Relaxed crystal structures

Ca2SnS4 (Pnma), relaxed in r2SCAN+rVV10:
{"group": "Pnma", "cell": {"a": 13.865, "b": 8.154, "c": 6.542}, "sites": [["Ca", "4a", 0, 0, 0], ["Ca", "4c", 0.2284, 0.25, 0.4909], ["Sn", "4c", 0.4071, 0.25, 0.915], ["S", "4c", 0.0653, 0.25, 0.7393], ["S", "4c", 0.407, 0.25, 0.2766], ["S", "8d", 0.1695, 0.5212, 0.2484]]}

Ca2SiS4 (Pnma), relaxed in r2SCAN+rVV10:
{"group": "Pnma", "cell": {"a": 13.477, "b": 8.157, "c": 6.202}, "sites": [["Ca", "4a", 0, 0, 0], ["Ca", "4c", 0.2268, 0.25, 0.4806], ["Si", "4c", 0.4065, 0.25, 0.9048], ["S", "4c", 0.0541, 0.25, 0.7233], ["S", "4c", 0.4078, 0.25, 0.2452], ["S", "8d", 0.168, 0.5432, 0.268]]}

Ba2SiS4 (Pnma), relaxed in r2SCAN+rVV10:
{"group": "Pnma", "cell": {"a": 8.924, "b": 6.758, "c": 12.036}, "sites": [["Ba", "4c", 0.633, 0.25, 0.0887], ["Ba", "4c", -0.0204, 0.25, 0.829], ["Si", "4c", 0.2323, 0.25, 0.0759], ["S", "4c", -0.0031, 0.25, 0.0975], ["S", "4c", 0.3089, 0.25, 0.9091], ["S", "8d", 0.3252, -0.0057, 0.1476]]}

Mg2SiS4 (Pnma), relaxed in r2SCAN+rVV10:
{"group": "Pnma", "cell": {"a": 12.66, "b": 7.401, "c": 5.913}, "sites": [["Mg", "4a", 0, 0, 0], ["Mg", "4c", 0.2313, 0.25, 0.4921], ["Si", "4c", 0.4105, 0.25, 0.9058], ["S", "4c", 0.0657, 0.25, 0.7392], ["S", "4c", 0.4079, 0.25, 0.2614], ["S", "8d", 0.1666, 0.5234, 0.2527]]}

Be2SiS4 (I-4), relaxed in r2SCAN+rVV10:
{"group": "I-4", "cell": {"a": 4.867, "c": 9.885}, "sites": [["Si", "2a", 0, 0, 0], ["Be", "2b", 0, 0, 0.5], ["Be", "2c", 0, 0.5, 0.25], ["S", "8g", 0.2509, 0.2509, 0.1276]]}

Sr2SiS4 (P21/m), relaxed in r2SCAN+rVV10:
{"group": "P2_1/m", "cell": {"a": 6.551, "b": 6.606, "c": 8.225, "beta": 108.43}, "sites": [["Sr", "2e", 0.2158, 0.25, 0.5482], ["Sr", "2e", 0.2778, 0.25, 0.072], ["Si", "2e", 0.2186, 0.75, 0.2956], ["S", "2e", 0.3851, 0.75, 0.5626], ["S", "2e", 0.416, 0.75, 0.1341], ["S", "4f", 0.0063, 0.0002, 0.2355]]}

Mg2SiS4 (Fd-3m), relaxed in r2SCAN+rVV10:
{"group": "Fd-3m", "origin": 2, "cell": {"a": 10.139}, "sites": [["Si", "8a", 0.125, 0.125, 0.125], ["Mg", "16d", 0.5, 0.5, 0.5], ["S", "32e", 0.2478, 0.2478, 0.2478]]}

Ba2SiS4 (P21/m), relaxed in r2SCAN+rVV10:
{"group": "P2_1/m", "cell": {"a": 6.592, "b": 6.727, "c": 8.897, "beta": 109.3}, "sites": [["Ba", "2e", 0.2064, 0.25, 0.538], ["Ba", "2e", 0.3026, 0.25, 0.0826], ["Si", "2e", 0.1971, 0.75, 0.2828], ["S", "2e", 0.3488, 0.75, 0.5363], ["S", "2e", 0.4101, 0.75, 0.1478], ["S", "4f", -0.007, 1.0007, 0.2219]]}
